Relaxed structures from a DFT study of the aqueous cleavage of the Al-N bond of [Al(OH)3-NH2]⁻ (a cluster model of AlN in an alkali) by H3PO4; 3 further explicit waters

They can include metastable forms and fragments. Learned potentials proposed many of the starting structures.

The reactants' complex (1 Al, 14 H, 1 N, 10 O and 1 P atoms, charge -1, singlet), relaxed in B3LYP-D4 in a continuum of water:
27
pbc="F F F"
O 0.593 -1.246 0.684
Al -0.551 -0.242 1.561
O -0.013 0.419 3.087
O -2.066 -1.131 1.502
N -0.811 1.341 0.472
O -2.783 -1.724 -0.997
P -1.633 -1.416 -2.076
O -0.35 -2.215 -1.549
O -1.329 0.071 -2.056
O -2.062 -2.017 -3.375
O 2.246 1.876 2.21
O 1.146 1.054 -2.398
O 2.62 0.441 -0.205
H 1.414 -0.78 0.417
H 0.206 -0.187 3.808
H -2.81 -0.813 2.033
H -1.067 1.022 -0.484
H 0.033 1.916 0.389
H -2.55 -1.482 -0.049
H 0.036 -1.847 -0.683
H 2.402 1.416 1.358
H 1.489 1.392 2.608
H -1.558 1.957 0.807
H 1.515 0.707 -3.224
H 0.242 0.642 -2.321
H 2.134 0.676 -1.04
H 3.509 0.172 -0.481

The products' complex (1 Al, 14 H, 1 N, 10 O and 1 P atoms, charge -1, singlet), relaxed in B3LYP-D4 in a continuum of water:
27
pbc="F F F"
O -0.244 -1.85 1.669
Al -0.724 -0.143 1.602
O -2.119 0.047 2.647
O 0.591 0.977 1.979
N 1.81 1.844 -0.331
O -1.308 1.125 -2.412
P -0.788 -0.023 -1.582
O 0.696 -0.311 -1.744
O -1.634 -1.316 -2.017
O -1.13 0.21 -0.077
O -1.208 -3.34 -0.346
O -0.165 3.473 -1.671
O 2.017 -1.941 0.016
H -0.227 -2.284 2.533
H -2.403 0.946 2.859
H 1.012 0.926 2.848
H 1.232 2.616 -0.718
H 2.8 2.1 -0.321
H 1.468 1.601 0.634
H -0.633 2.642 -1.959
H 1.324 -2.006 0.709
H -0.475 -3.896 -0.65
H -0.845 -2.841 0.438
H -1.466 -2.112 -1.429
H -0.79 3.92 -1.082
H 1.636 1.009 -0.933
H 1.575 -1.374 -0.662

An intermediate (1 Al, 14 H, 1 N, 10 O and 1 P atoms, charge -1, singlet), relaxed in B3LYP-D4 in a continuum of water:
27
pbc="F F F"
O 1.084 1.483 0.536
Al -0.605 1.319 -0.542
O -0.752 3.079 -0.693
O -1.446 0.402 0.749
N -2.261 1.09 -1.712
O 2.179 -0.654 -3.16
P 1.468 -0.671 -1.84
O 2.355 -0.507 -0.603
O 0.718 -2.096 -1.746
O 0.331 0.397 -1.777
O 1.112 0.495 3.067
O -0.922 -2.175 0.383
O 1.562 -1.811 1.67
H 1.021 1.284 1.506
H -0.053 3.586 -0.259
H -1.071 0.47 1.638
H -2.5 0.103 -1.844
H -3.091 1.54 -1.318
H 1.712 0.782 0.183
H -2.132 1.483 -2.648
H 0.095 -2.168 -0.97
H 0.295 0.424 3.583
H 1.248 -0.402 2.663
H -1.229 -1.228 0.51
H -1.713 -2.734 0.389
H 1.918 -1.379 0.852
H 0.675 -2.111 1.384

A reactant or product on its own (1 Al, 5 H, 7 O and 1 P atoms, charge -1, singlet), relaxed in B3LYP-D4 in a continuum of water:
14
pbc="F F F"
O -0.261 0.709 -1.955
P 0.3 1.651 -0.815
O -0.944 2.525 -0.304
O 1.324 2.599 -1.309
O 0.727 0.733 0.347
Al 0.349 -0.971 0.81
O 1.802 -1.774 1.348
O -0.31 -1.543 -0.741
O -0.759 -1.054 2.156
H -1.683 2.004 0.055
H 2.543 -1.831 0.729
H -0.387 -0.251 -1.617
H -1.07 -2.141 -0.75
H -1.633 -0.656 2.046
